Relaxed structures: amorphous SiO2/HfO2 with an oxide layer of 50% Ac and 50% Al

Each slab has the added oxide between SiO2 below and HfO2 above. Learned potentials melted, quenched and relaxed it. DFT then relaxed only its middle, for up to 12 steps.

A slab (Ac4Al4Hf24O108Si24), relaxed in r2SCAN:
164
Lattice="10.5 0 0 0 10.5 0 0 0 29" pbc="T T F"
O 7.549 8.555 5.1
O 10.416 8.448 5.237
O 9.002 6.321 5.282
O 5.518 10.246 5.444
O 6.22 2.295 5.632
Si 8.935 7.883 5.641
O 3.552 1.296 5.742
O 8.865 1.651 5.825
O 2.024 6.709 5.894
O 2.268 9.375 5.853
O 0.997 1.225 5.97
O 0.493 4.634 6.04
Si 5.123 1.172 6.122
O 8.237 4.099 6.091
Si 1.264 8.144 6.141
Si 6.49 9.203 6.179
Si 7.66 2.62 6.344
Si 9.44 5.14 6.31
Si 2.34 0.419 6.376
Si 10.136 1.412 6.795
Si 1.809 5.321 6.76
O 5.609 8.139 7.035
O 3.163 4.462 7.063
O 8.773 8.165 7.25
O 7.305 10.165 7.227
O 9.89 0.076 7.673
O 0.75 8.021 7.69
O 5.156 1.197 7.76
O 10.246 2.674 7.824
O 9.471 5.821 7.787
O 7.465 2.416 7.948
O 2.434 0.303 7.986
Si 8.641 9.618 7.952
O 1.423 5.681 8.313
O 5.323 3.706 8.46
Si 4.047 4.688 8.455
O 4.529 6.225 8.466
Si 0.167 6.698 8.486
Si 5.025 7.752 8.511
Si 6.013 2.256 8.657
O 3.753 8.69 8.927
Si 2.802 9.957 9.325
Si 10.031 2.482 9.444
O 6.207 7.99 9.526
O 8.87 9.505 9.549
O 3.333 4.28 9.811
O 10.082 7.099 9.9
O 1.304 9.569 9.935
O 6.378 1.649 10.065
O 10.198 1.102 10.195
O 9.828 3.766 10.322
Si 10.269 9.893 10.319
O 3.455 0.481 10.382
Si 2.85 4.217 11.334
O 1.406 4.921 11.267
Si 9.35 7.338 11.337
Al 6.25 8.21 11.251
Si 6.385 1.016 11.593
Si 10.453 4.523 11.746
O 7.84 7.592 11.665
O 10.052 8.906 11.658
O 6.204 9.899 11.674
O 2.685 2.668 11.755
Si 3.496 1.223 11.862
O 5.02 7.308 12.049
O 9.722 5.92 12.086
O 5.011 1.677 12.206
O 7.735 1.378 12.351
O 3.737 4.978 12.462
O 2.359 7.281 12.623
Si 3.81 6.665 12.841
O 10.481 3.441 12.899
O 2.865 0.341 12.994
O 10.359 0.807 13.642
Ac 1.325 9.196 13.604
Si 10.447 2.331 14.125
Ac 8.025 0.128 14.321
O 6.137 3.497 14.272
O 4.163 6.551 14.452
O 9.051 2.614 14.886
Ac 3.997 3.925 14.921
O 8.702 5.584 14.993
O 9.662 8.68 15.019
O 1.165 2.619 15.183
Hf 7.622 3.95 15.359
O 6.841 8.112 15.583
Al 5.236 7.142 15.705
O 1.853 9.962 15.813
Hf 8.646 7.255 15.908
O 5.968 5.477 16.011
O 7.008 1.309 16.086
O 4.303 1.727 16.144
O 4.637 8.86 16.157
O 1.819 4.891 16.598
Hf 3.569 10.464 16.566
Al 1.103 3.279 16.811
O 7.362 3.661 17.413
Hf 5.94 1.939 17.496
O 8.254 9.754 17.526
O 9.904 7.083 17.588
Hf 6.326 8.789 17.624
O 10.136 3.822 17.684
O 7.436 6.947 17.718
O 4.914 7.013 17.729
Ac 0.509 9.425 17.689
O 4.762 3.707 17.753
O 5.32 0.038 18.11
O 2.084 2.612 18.106
Hf 6.105 5.279 18.097
Hf 0.865 5.7 18.137
O 1.934 7.48 18.284
O 2.691 10.331 18.374
O 7.287 1.778 19.136
Hf 8.743 3.421 19.128
Hf 3.395 3.477 19.244
Hf 3.561 6.987 19.3
Hf 8.258 0.031 19.429
O 2.319 5.222 19.432
Hf 8.625 7.056 19.359
O 7.568 5.149 19.492
Al 3.972 10.491 19.547
O 7.159 8.74 19.568
O 9.753 1.602 19.677
O 10.03 5.41 19.748
O 4.426 1.731 19.784
O 4.794 5.309 19.755
O 4.443 8.768 19.811
O 9.813 8.802 19.776
O 3.478 3.5 21.421
O 8.731 3.503 21.412
O 3.48 6.997 21.421
O 8.731 6.996 21.411
O 3.483 10.497 21.419
O 8.734 10.495 21.411
O 0.758 3.492 21.613
O 6.005 3.496 21.616
O 0.758 6.991 21.615
O 6.007 6.995 21.617
O 0.761 10.492 21.61
O 6.008 10.494 21.612
Hf 4.896 1.744 21.905
Hf 10.148 1.741 21.895
Hf 4.893 5.246 21.907
Hf 10.145 5.242 21.898
Hf 4.896 8.745 21.905
Hf 10.148 8.741 21.896
Hf 2.229 3.491 23.006
Hf 7.483 3.495 22.999
Hf 2.23 6.991 23.006
Hf 7.484 6.993 23
Hf 2.231 10.491 23.003
Hf 7.484 10.493 22.997
O 1.084 1.74 23.427
O 3.526 1.745 23.377
O 6.339 1.744 23.426
O 8.778 1.747 23.365
O 1.083 5.239 23.428
O 3.524 5.246 23.38
O 6.336 5.244 23.43
O 8.777 5.247 23.372
O 1.084 8.743 23.427
O 3.526 8.744 23.376
O 6.338 8.746 23.427
O 8.778 8.743 23.367

A slab (Ac4Al4Hf24O108Si24), relaxed in r2SCAN:
164
Lattice="10.5 0 0 0 10.5 0 0 0 29" pbc="T T F"
O 6.747 2.186 5.239
O 5.884 4.93 5.153
O 7.482 9.965 5.305
O 4.007 6.961 5.437
O 6.456 7.503 5.451
O 4.28 2.982 5.601
O 2.08 8.963 5.645
O 2.395 1.121 5.721
Si 5.82 3.424 5.808
O 1.711 3.65 5.805
O 1.597 6.34 5.774
Si 5.43 6.338 5.88
Si 7.099 0.85 6.105
Si 2.645 7.499 6.127
Si 7.484 8.54 6.117
Si 2.865 2.581 6.242
O 9.919 5.189 6.224
O 8.898 7.745 6.163
Si 1.023 4.974 6.416
Si 1.762 10.338 6.476
O 0.201 0.15 6.805
O 5.765 0.5 7.005
O 8.332 1.097 7.125
Si 9.241 6.435 7.054
O 6.34 3.605 7.349
O 5.428 6.012 7.495
O 7.943 5.783 7.745
O 2.886 7.628 7.731
O 7.07 8.876 7.665
O 3.097 2.569 7.841
Si 9.657 0.679 7.935
O 2.472 10.2 7.919
O 1.308 4.886 8.018
Si 6.574 5.019 8.132
O 10.321 6.966 8.175
Si 6.027 9.979 8.255
O 10.076 2.051 8.73
Si 3.154 8.936 8.653
O 4.735 9.194 8.783
O 9.404 9.949 8.988
Si 0.629 5.884 9.076
O 6.656 0.347 9.474
Si 3.179 2.605 9.469
O 6.456 5.019 9.709
O 4.411 1.596 9.826
O 10.018 5.115 9.95
O 1.835 1.865 10.058
O 1.694 6.454 10.129
Si 0.262 1.855 10.222
O 2.606 8.832 10.162
O 3.344 3.965 10.279
Si 5.85 1.339 10.465
Si 9.572 9.613 10.577
O 6.691 2.699 10.755
O 0.112 8.413 10.865
Si 1.633 7.856 11.016
O 10.267 0.529 11.065
Si 6.754 4.268 11.087
O 10.142 2.926 11.278
Si 9.791 4.512 11.412
O 8.3 9.368 11.512
O 8.212 4.595 11.701
O 5.748 0.642 11.901
O 5.735 4.898 12.185
Ac 2.948 5.091 12.349
O 2.087 7.394 12.456
O 0.175 5.042 12.635
O 6.569 7.343 12.957
Al 7.612 8.733 13.008
O 1.352 1.562 13.308
Si 6.038 0.91 13.463
Si 6.161 5.897 13.498
Ac 9.653 1.469 13.567
O 6.94 2.245 13.82
O 6.982 10.149 13.921
O 4.577 1.035 14.146
O 8.977 8.33 14.082
Al 2.804 1.62 14.207
O 3.168 3.379 14.314
O 7.366 5.176 14.315
O 4.755 5.76 14.291
Ac 10.249 6.166 14.813
Al 7.141 3.577 15.023
O 2.246 5.922 15.453
O 8.774 3.281 15.649
O 2.527 0.654 15.661
Hf 3.937 4.521 15.787
O 9.397 0.633 15.873
Hf 9.107 9.117 15.915
O 5.692 3.531 16.047
O 0.531 8.914 15.98
O 3.202 8.397 16.302
Al 2.022 9.678 16.404
O 9.079 7.103 16.613
Ac 4.733 1.18 16.714
Si 2.764 6.91 16.683
O 3.065 3.223 17.164
Hf 8.935 2.066 17.291
O 3.986 6.029 17.323
O 7.771 9.126 17.43
O 7.056 1.365 17.48
O 1.542 6.842 17.746
O 6.495 6.462 18.002
O 2.157 10.143 18.176
O 0.2 2.983 18.258
Hf 8.186 7.297 18.413
O 5.248 10.079 18.499
O 9.3 0.552 18.828
O 8.135 3.306 18.828
Hf 7.206 10.28 18.988
Hf 2.634 3.133 19.058
O 9.956 8.398 19.122
O 4.235 1.876 19.22
O 9.487 5.774 19.214
Hf 5.096 6.262 19.303
O 4.223 4.406 19.436
Hf 5.996 3.137 19.544
Hf 0.73 6.846 19.482
Hf 0.463 10.195 19.473
Hf 3.674 9.825 19.634
Hf 9.815 3.86 19.718
O 4.161 7.987 19.654
O 7.221 8.47 19.948
O 1.411 4.804 19.97
O 1.659 1.383 20.053
O 6.849 1.432 20.144
O 6.632 4.957 20.113
O 1.734 8.59 20.118
O 0.288 3.177 21.663
O 5.539 3.176 21.657
O 0.29 6.675 21.652
O 5.541 6.677 21.65
O 0.292 10.19 21.653
O 5.543 10.187 21.655
O 2.812 6.673 21.841
O 8.063 6.681 21.848
O 2.816 10.18 21.844
O 2.813 3.176 21.857
O 8.064 3.18 21.86
O 8.066 10.183 21.851
Hf 1.696 1.427 22.143
Hf 6.948 1.431 22.145
Hf 1.696 4.924 22.142
Hf 6.948 4.929 22.139
Hf 1.7 8.427 22.13
Hf 6.951 8.431 22.138
Hf 4.284 3.175 23.24
Hf 9.532 3.179 23.246
Hf 4.281 6.674 23.229
Hf 9.532 6.68 23.235
Hf 4.282 10.176 23.234
Hf 9.536 10.181 23.238
O 0.324 1.427 23.617
O 5.572 1.429 23.614
O 0.323 4.931 23.614
O 5.572 4.928 23.606
O 0.324 8.431 23.597
O 5.572 8.428 23.602
O 3.133 1.422 23.669
O 8.384 1.429 23.673
O 3.134 4.93 23.666
O 8.383 4.935 23.668
O 3.133 8.425 23.655
O 8.385 8.43 23.666

A slab (Ac4Al4Hf24O108Si24), relaxed in r2SCAN:
164
Lattice="10.5 0 0 0 10.5 0 0 0 29" pbc="T T F"
O 0.84 8.941 5.125
O 9.098 7.178 5.367
O 5.346 7.885 5.444
O 3.725 9.862 5.388
O 8.989 4.465 5.629
O 6.382 10.398 5.578
O 1.665 0.791 5.691
O 8.192 1.866 5.784
O 4.191 5.452 5.82
O 6.791 5.821 5.844
Si 2.143 9.735 5.829
O 2.261 3.598 5.856
Si 9.937 8.491 5.904
Si 5.168 9.394 6.011
O 8.937 9.77 5.993
Si 8.383 5.905 6.114
Si 5.375 6.476 6.242
Si 7.77 0.373 6.292
Si 1.586 2.216 6.454
Si 9.028 3.075 6.481
Si 2.922 4.879 6.648
O 0.037 2.566 6.66
O 1.899 6.135 6.887
O 2.336 8.826 7.19
O 10.449 7.977 7.358
O 5.347 9.317 7.64
O 8.534 5.994 7.739
Si 1.474 7.513 7.666
O 2.355 1.893 7.84
O 5.153 6.781 7.839
O 7.542 0.557 7.888
O 8.458 3.424 7.979
O 3.437 4.273 8.078
Si 8.52 4.809 8.849
Si 5.214 8.133 8.755
Si 2.932 2.97 8.893
O 4.391 2.278 9.238
O 1.398 7.102 9.233
Si 7.252 10.203 9.275
O 10 4.557 9.534
O 6.648 8.653 9.453
O 3.993 8.162 9.755
O 8.744 10.142 9.892
O 7.488 5.281 10.017
O 6.265 0.661 10.156
O 2.254 3.162 10.338
Si 5.365 1.964 10.451
O 6.292 3.235 10.846
Si 0.951 7.202 10.795
O 10.435 8.429 10.981
Si 10.185 4.471 11.138
Si 9.509 9.714 11.249
Si 3.519 8.387 11.323
Si 7.27 4.369 11.354
O 2.794 9.815 11.437
O 0.13 5.968 11.49
O 8.762 3.723 11.572
O 2.331 7.294 11.613
O 0.044 0.414 11.681
O 4.445 1.831 11.785
Si 2.144 3.071 11.983
O 0.562 3.479 12.048
O 4.791 8.146 12.244
Al 1.628 0.073 12.433
O 8.45 9.63 12.449
O 3.075 4.168 12.729
O 7.043 5.001 12.821
O 2.118 1.717 12.867
O 6.65 1.304 13.028
Si 5.089 1.576 13.258
Ac 8.997 1.764 13.293
Ac 6.329 9.136 13.566
O 4.45 0.282 13.967
O 1.245 9.94 14.026
O 4.757 2.882 14.308
Si 3.523 4.17 14.311
Si 7.887 4.955 14.293
O 9.145 3.953 14.413
O 8.471 6.473 14.495
O 4.157 5.547 14.798
O 2.331 3.57 15.232
Al 0.078 9.592 15.235
O 8.707 9.641 15.218
O 6.791 4.555 15.422
O 7.506 1.846 15.458
Ac 2.781 1.187 15.607
O 6.4 7.652 15.816
Al 6.04 2.814 15.98
Hf 8.415 7.679 16.011
O 0.122 0.651 16.115
O 0.086 8.082 16.094
Hf 5.266 6.021 16.45
O 5.066 1.298 16.583
Hf 8.454 0.669 16.681
O 4.932 3.949 16.876
Ac 0.126 4.264 16.956
O 9.044 6.647 17.562
O 9.467 2.119 17.747
O 7.193 10.019 17.765
O 1.718 2.359 17.906
O 3.963 6.467 17.873
O 1.256 6.128 18.036
O 9.582 9.694 18.012
O 6.953 2.487 18.073
O 6.602 5.703 18.087
O 1.654 9.616 18.145
Hf 0.375 7.936 18.192
Hf 5.546 0.601 18.433
Hf 0.46 0.766 18.442
Hf 5.617 3.982 18.748
O 4.243 9.827 19.02
O 9.316 4.383 19.094
O 4.574 2.175 19.214
Hf 2.747 6.06 19.42
Hf 8.134 6.132 19.429
Hf 8.416 2.613 19.552
Hf 8.254 9.51 19.632
Hf 2.756 2.764 19.657
O 9.578 7.793 19.733
Al 2.698 9.604 19.741
O 4.01 4.498 19.758
O 9.584 0.891 19.933
O 1.887 0.803 20.048
O 1.589 4.372 20.043
O 1.954 7.928 19.968
O 7.049 7.89 20.002
O 6.945 0.739 20.055
O 7.056 4.276 20.144
O 2.909 2.599 21.71
O 8.158 2.61 21.702
O 2.911 6.105 21.709
O 8.161 6.096 21.701
O 2.908 9.601 21.709
O 8.156 9.598 21.701
O 0.384 2.603 21.896
O 5.632 2.603 21.896
O 0.387 6.104 21.901
O 5.635 6.102 21.894
O 0.381 9.603 21.895
O 5.63 9.603 21.897
Hf 1.501 0.853 22.192
Hf 6.747 0.853 22.184
Hf 1.504 4.353 22.192
Hf 6.755 4.353 22.187
Hf 1.503 7.854 22.194
Hf 6.75 7.853 22.184
Hf 4.169 2.601 23.292
Hf 9.416 2.602 23.285
Hf 4.171 6.101 23.29
Hf 9.416 6.1 23.288
Hf 4.166 9.601 23.293
Hf 9.414 9.601 23.285
O 8.124 0.854 23.65
O 0.065 0.852 23.714
O 2.875 0.851 23.664
O 5.317 0.852 23.716
O 0.069 4.351 23.716
O 2.88 4.354 23.662
O 5.322 4.352 23.715
O 8.127 4.354 23.663
O 8.126 7.85 23.654
O 0.066 7.854 23.717
O 2.878 7.854 23.665
O 5.32 7.851 23.713

A slab (Ac4Al4Hf24O108Si24), relaxed in r2SCAN:
164
Lattice="10.5 0 0 0 10.5 0 0 0 29" pbc="T T F"
O 9.739 0.756 5.168
O 1.187 9.284 5.298
O 9.006 8.667 5.496
O 8.738 3.546 5.595
O 8.251 6.157 5.579
Si 10.173 9.781 5.754
O 3.973 8.956 5.897
O 6.047 0.08 6.013
O 2.245 6.961 5.955
Si 9.345 2.083 6.078
O 5.645 2.652 6.104
O 3.972 4.904 6.104
O 6.487 8.022 6.166
Si 2.411 8.58 6.169
Si 8.047 7.609 6.293
Si 8.325 4.835 6.516
O 3.032 2.526 6.622
Si 5.438 9.182 6.572
O 0.265 2.458 6.745
Si 4.377 3.445 6.736
Si 6.451 1.424 6.816
O 8.058 1.578 6.939
Si 2.793 5.747 6.883
Si 1.647 2.975 7.377
O 1.712 4.614 7.355
O 6.914 4.845 7.363
O 10.213 9.863 7.375
O 9.506 5.06 7.629
O 2.159 9.079 7.705
O 8.411 7.379 7.902
O 3.34 6.514 8.195
O 5.422 9.258 8.215
O 5.941 1.275 8.349
O 4.755 3.789 8.296
O 0.404 7.352 8.298
Si 0.667 8.96 8.319
Si 9.608 6.411 8.527
Si 6.05 4.673 8.744
O 1.731 2.239 8.806
Si 5.955 10.398 9.204
O 5.259 5.798 9.662
Si 3.599 5.926 9.69
O 7.5 10.134 9.698
O 7.018 3.903 9.829
O 0.705 9.637 9.799
O 2.831 4.498 9.934
Si 1.804 3.253 10.098
O 9.342 6.039 10.053
O 0.244 3.73 10.171
O 5.036 10.485 10.505
O 2.914 6.905 10.776
O 8.216 1.834 10.994
Si 10.047 4.92 11.011
Si 8.062 0.232 11.093
Si 7.578 3.316 11.232
O 2.269 2.493 11.448
Si 0.48 9.566 11.398
O 9.392 9.957 11.61
O 0.745 5.646 11.733
O 8.779 4.277 11.836
O 0.711 8.067 11.881
Si 1.798 6.846 12.003
Si 5.289 10.129 12.083
O 6.987 10.312 12.256
O 6.498 3.231 12.438
O 1.351 10.439 12.448
O 4.905 8.674 12.523
O 4.692 0.869 12.896
Si 2.297 2.96 12.997
Al 5.187 2.442 13.289
O 3.772 3.567 13.449
O 1.083 3.868 13.385
O 2.543 6.735 13.381
O 6.828 6.505 13.879
Ac 8.054 8.503 13.897
Si 1.299 0.409 14.025
O 2.284 1.725 14.072
O 10.277 0.828 14.332
Ac 4.576 7.282 14.442
O 10.313 6.19 14.652
Ac 7.488 4.477 14.793
Al 0.569 4.629 14.846
O 5.536 2.471 15.013
O 6.123 9.056 15.033
O 1.887 10.008 15.237
O 9.738 3.509 15.351
Al 9.75 1.806 15.682
Hf 3.744 3.34 15.737
O 2.032 4.545 15.941
O 5.14 4.9 15.951
O 9.293 8.659 16.019
Al 9.887 7.013 16.104
O 8.264 0.992 16.234
Ac 5.723 0.289 16.487
O 8.45 6.013 16.489
O 3.446 1.573 16.715
O 0.248 1.361 17.125
Hf 2.06 0.064 17.197
O 0.399 6.582 17.504
O 3.596 9.328 17.596
Hf 9.137 10.168 17.55
O 7.255 3.809 17.72
O 3.697 3.819 17.805
O 0.511 9.357 17.843
O 7.312 9.404 17.826
O 0.161 4.068 18.028
Hf 5.452 5.048 17.968
O 3.929 6.407 18.014
Hf 1.981 5.182 18.091
Hf 8.89 5.201 18.233
O 6.772 6.342 18.579
O 5.524 1.479 18.878
O 2.025 1.335 19.029
O 8.908 1.365 18.994
Hf 0.224 2.416 19.138
Hf 3.639 8.063 19.204
Hf 3.734 2.407 19.276
Hf 7.245 2.507 19.299
Hf 0.362 7.898 19.266
Hf 7.356 8.079 19.308
O 9.115 6.738 19.431
O 1.958 6.626 19.486
O 2.05 3.825 19.717
O 5.465 3.911 19.742
O 9.115 9.208 19.679
O 8.887 3.803 19.806
O 5.474 8.79 19.762
O 2.034 9.12 19.825
O 0.237 2.662 21.391
O 3.762 2.663 21.393
O 7.25 2.66 21.396
O 0.252 7.913 21.389
O 3.771 7.914 21.386
O 7.261 7.911 21.391
O 0.254 5.188 21.589
O 3.76 5.189 21.59
O 7.255 5.191 21.595
O 0.253 10.44 21.582
O 3.757 10.442 21.58
O 7.255 10.442 21.589
Hf 2.004 4.082 21.873
Hf 5.507 4.076 21.882
Hf 9.001 4.076 21.88
Hf 2.006 9.331 21.866
Hf 5.508 9.327 21.87
Hf 9.003 9.326 21.872
Hf 0.249 1.414 22.974
Hf 3.754 1.412 22.974
Hf 7.252 1.413 22.982
Hf 0.258 6.665 22.975
Hf 3.762 6.667 22.974
Hf 7.26 6.667 22.981
O 1.996 2.712 23.341
O 2.013 7.965 23.338
O 5.512 7.964 23.349
O 2.002 0.272 23.392
O 5.499 0.267 23.397
O 9.004 0.267 23.399
O 5.501 2.71 23.359
O 8.995 2.71 23.357
O 2.008 5.525 23.398
O 5.507 5.522 23.406
O 9.011 5.52 23.403
O 9.008 7.963 23.352

A slab (Ac4Al4Hf24O108Si24), relaxed in r2SCAN:
164
Lattice="10.5 0 0 0 10.5 0 0 0 29" pbc="T T F"
O 8.508 2.124 5.283
O 2.84 7.321 5.333
O 8 7.351 5.294
O 0.157 7.94 5.251
O 0.565 1.267 5.438
O 2.162 9.77 5.447
O 5.884 2.443 5.523
O 5.411 6.386 5.498
O 9.048 9.944 5.649
O 3.276 1.653 5.654
O 7.429 4.682 5.651
Si 1.643 8.293 5.83
Si 9.534 1 5.916
Si 9.2 8.319 5.9
Si 7.337 3.072 5.957
Si 6.974 6.236 5.97
Si 1.981 0.748 6.063
Si 3.934 6.487 6.192
O 3.195 5.057 6.418
Si 4.66 1.943 6.472
O 4.979 0.571 7.288
O 1.437 8.235 7.427
O 9.583 1.3 7.52
O 9.196 7.953 7.503
O 7.467 2.858 7.565
O 4.41 3.12 7.562
O 7.012 6.582 7.571
O 4.149 7.168 7.634
O 1.915 0.639 7.708
Si 3.121 4.091 7.705
O 1.792 3.168 7.837
O 7.395 0.229 8.135
Si 8.22 1.629 8.323
Si 5.835 0.018 8.541
O 1.126 5.867 8.454
Si 8.152 7.243 8.531
Si 1.863 1.843 8.8
Si 1.481 7.459 8.844
O 5.293 9.055 8.809
Si 4.328 7.818 9.046
O 8.893 5.924 9.131
O 3.44 4.785 9.213
Si 10.421 5.754 9.585
O 2.803 8.072 9.573
O 0.539 1.813 9.732
O 8.552 2.288 9.748
O 7.648 8.174 9.726
O 5.723 0.816 9.926
O 2.994 1.569 9.955
O 4.998 6.761 10.025
O 0.345 7.335 10.076
O 10.425 4.327 10.366
Si 9.954 2.759 10.456
Si 4.108 5.454 10.586
O 5.263 4.493 11.234
Si 7.146 8.017 11.268
Si 5.838 0.304 11.457
Si 2.896 1.026 11.529
O 5.911 9.125 11.506
O 3.203 6.104 11.742
O 6.938 6.486 11.705
O 2.126 10.095 11.676
O 9.728 2.171 11.938
O 4.403 0.658 12.122
O 7.102 0.99 12.128
O 7.712 3.967 12.156
Si 6.473 4.99 12.215
O 8.317 8.565 12.23
Ac 10.319 10.181 12.426
O 2.168 2.105 12.469
Al 8.072 2.35 12.596
Ac 3.464 8.186 13.075
O 0.901 8.35 13.557
O 6.101 5.069 13.776
Al 7.734 8.365 13.956
Al 2.178 2.441 14.19
O 6.074 7.829 14.15
O 8.486 2.168 14.286
O 8.143 9.991 14.352
O 9.023 7.245 14.476
Si 0.124 7.482 14.694
O 0.899 3.478 14.884
O 3.462 3.467 14.916
O 0.738 6.005 14.853
O 10.386 0.407 15.003
O 2.592 0.915 14.982
Al 5.75 6.276 14.961
Si 8.774 0.761 15.126
Ac 9.041 4.602 15.348
O 4.031 6.221 15.513
O 3.174 8.752 15.522
Hf 2.238 4.815 15.719
Hf 1.612 10.023 16.003
O 0.368 8.3 16.067
O 6.928 6.144 16.243
O 8.014 1.014 16.494
Ac 3.928 2.02 16.998
Hf 3.729 7.418 17.182
O 2.305 3.718 17.417
O 1.971 6.201 17.398
O 9.022 3.647 17.537
O 9.347 6.165 17.542
O 1.816 0.611 17.649
O 5.604 8.324 17.639
O 5.976 3.152 17.755
Hf 7.479 7.235 17.837
O 2.173 8.644 17.83
O 9 8.636 17.805
Hf 0.348 7.513 18.067
Hf 7.851 2.102 18.164
O 4.386 5.864 18.45
O 4.125 0.458 18.919
O 9.512 1.175 18.854
O 7.032 0.438 19.044
Hf 5.639 4.498 19.212
Hf 2.099 4.696 19.178
Hf 9.286 4.771 19.212
O 7.323 5.799 19.166
Hf 5.574 9.588 19.291
Hf 8.933 9.939 19.331
Hf 2.357 10.013 19.281
O 0.474 6.084 19.497
O 0.475 3.58 19.701
O 3.832 3.558 19.737
O 0.376 8.949 19.655
O 7.557 3.377 19.804
O 7.323 8.49 19.76
O 3.811 8.586 19.792
O 2.144 4.607 21.4
O 5.641 4.614 21.398
O 9.143 4.608 21.395
O 2.145 9.855 21.399
O 5.642 9.863 21.396
O 9.139 9.858 21.396
O 2.142 2.078 21.592
O 5.641 2.086 21.59
O 9.143 2.081 21.592
O 2.142 7.328 21.593
O 5.642 7.336 21.596
O 9.142 7.331 21.587
Hf 0.393 3.195 21.881
Hf 3.891 3.198 21.881
Hf 7.392 3.199 21.879
Hf 0.393 8.444 21.878
Hf 3.89 8.447 21.883
Hf 7.393 8.449 21.879
Hf 2.141 0.609 22.983
Hf 5.641 0.612 22.98
Hf 9.14 0.61 22.981
Hf 2.141 5.858 22.985
Hf 5.641 5.862 22.984
Hf 9.141 5.861 22.979
O 0.391 1.756 23.411
O 3.891 1.758 23.407
O 7.391 1.759 23.405
O 0.392 4.565 23.353
O 3.893 4.566 23.356
O 7.392 4.567 23.353
O 0.389 7.007 23.408
O 3.889 7.008 23.411
O 7.395 7.009 23.406
O 0.39 9.815 23.35
O 3.893 9.816 23.357
O 7.392 9.817 23.354

A slab (Ac4Al4Hf24O108Si24), relaxed in r2SCAN:
164
Lattice="10.5 0 0 0 10.5 0 0 0 30" pbc="T T F"
O 2.934 7.616 5.459
O 2.021 5.082 5.612
O 2.283 10.496 5.827
O 10.009 3.853 5.978
O 4.697 5.555 6.017
Si 3.159 6.142 6.143
O 1.854 2.555 6.232
O 7.084 4.106 6.233
Si 2.674 8.983 6.341
Si 1.091 3.98 6.411
O 6.705 0.15 6.591
Si 2.622 1.268 6.811
O 4.266 1.364 6.798
Si 8.585 3.684 6.824
O 9.384 10.019 6.788
Si 6.032 5.204 6.907
O 4.204 9.258 6.918
Si 5.177 0.056 7.198
O 8.49 2.088 7.168
O 6.965 6.523 7.16
O 1.292 8.655 7.172
Si 8.154 0.487 7.319
O 9.471 7.399 7.391
Si 10.236 8.835 7.583
O 2.877 6.383 7.73
O 1.141 4.42 7.977
O 8.774 4.814 8.005
Si 8.352 6.4 8.023
O 2.164 1.002 8.371
O 5.543 4.683 8.381
Si 2.068 5.465 8.793
O 5.476 10.496 8.761
O 8.065 0.122 8.897
O 4.062 2.598 9.043
O 10.206 9.215 9.164
Si 4.598 4.039 9.542
O 7.98 6.798 9.531
Si 2.924 1.632 9.681
O 3.264 4.923 9.749
O 0.995 6.159 9.8
Si 9.107 10.071 9.987
Si 5.216 0.098 10.324
O 3.64 0.43 10.496
O 2.119 2.473 10.8
O 6.206 1.253 10.901
O 8.265 9.066 10.904
O 9.732 0.687 10.954
O 5.296 3.757 10.991
Si 8.245 7.458 10.961
O 5.405 9.183 11.075
Si 0.408 5.968 11.314
O 7.756 3.455 11.525
O 10.225 4.466 11.53
O 9.624 6.957 11.564
Si 6.332 2.689 11.68
O 7.018 7.207 11.991
Si 2.228 2.309 12.443
Si 9.072 3.757 12.433
O 1.425 6.387 12.445
Si 5.978 8.409 12.363
Si 10.097 0.856 12.536
O 1.202 1.036 12.678
O 9.49 2.287 13.011
O 3.526 1.625 13.118
O 4.757 7.633 13.116
O 6.146 2.236 13.235
O 1.926 3.61 13.314
O 6.75 9.496 13.305
O 9.875 10.085 13.462
O 8.812 4.708 13.737
Al 6.348 0.625 13.947
O 5.915 5.258 14.094
Si 4.852 6.476 14.309
Ac 2.409 10.07 14.439
Ac 1.034 5.634 14.594
O 3.44 5.809 14.601
O 4.982 0.056 14.878
Ac 3.982 3.267 14.934
Al 7.48 4.998 14.882
O 7.784 0.822 14.992
Ac 8.712 8.771 15.053
O 5.394 7.423 15.524
O 7.356 3.381 15.742
O 0.617 8.404 15.802
O 2.251 1.32 15.907
O 7.885 6.418 15.864
Al 5.188 9.16 15.901
Si 8.212 2.003 16.004
O 1.837 4.046 16.107
O 9.762 2.259 16.36
O 3.576 9.082 16.56
O 6.752 8.941 16.712
Hf 1.222 2.496 17.046
O 5.712 5.261 16.993
Al 6.497 6.864 17.063
O 4.875 2.375 17.251
O 7.659 1.46 17.487
O 9.098 9.359 17.623
Hf 6.293 3.648 17.776
Hf 0.377 8.45 17.782
O 10.267 6.666 18.1
O 8.251 3.778 18.316
Hf 7.311 10.074 18.334
O 2.237 7.547 18.437
O 5.267 10.417 18.441
O 0.347 0.89 18.512
O 2.578 2.94 18.545
O 5.381 7.549 18.494
Hf 3.804 8.828 18.524
O 0.138 3.681 18.773
O 7.566 6.498 18.829
Hf 9.248 2.058 18.941
Hf 4.109 1.588 18.989
Hf 9.232 5.317 19.137
O 2.757 10.493 19.079
O 5.685 3.58 19.659
O 7.941 0.907 19.947
O 0.632 8.821 19.99
O 7.089 9.158 20.117
Hf 1.639 3.716 20.201
Hf 1.715 7.024 20.316
Hf 6.358 7.281 20.27
Hf 1.137 0.265 20.374
O 2.885 5.284 20.442
O 0.253 5.5 20.632
O 3.659 8.225 20.626
O 2.534 1.893 20.71
O 5.053 1.369 20.756
O 10.313 1.914 20.789
O 8.283 4.591 20.854
Hf 6.505 0.16 21.527
Hf 6.452 3.838 21.501
O 5.555 5.839 21.545
O 7.985 7.103 21.836
O 7.316 2.168 22.157
O 5.956 8.532 22.159
O 2.428 10.34 22.157
O 2.064 3.696 22.283
O 2.282 6.956 22.297
O 10.439 10.315 22.281
Hf 3.64 1.704 22.419
Hf 9.279 5.384 22.537
O 10.325 7.174 22.535
Hf 9.246 1.561 22.572
O 4.688 3.522 22.572
Hf 3.582 5.317 22.597
Hf 3.871 8.74 22.606
O 4.867 0.164 22.844
O 9.934 3.48 22.776
Hf 8.941 8.683 22.942
O 7.939 10.477 22.94
O 7.37 4.896 23.317
Hf 6.496 6.76 23.396
O 4.501 6.907 23.657
Hf 1.247 10.413 23.87
Hf 1.071 3.528 23.977
Hf 1.185 7.066 23.996
O 2.459 1.745 24.082
O 2.54 8.792 24.236
O 10.455 1.563 24.264
O 2.451 5.171 24.305
O 10.475 5.354 24.317
O 7.772 7.887 24.347
O 0.013 8.824 24.421
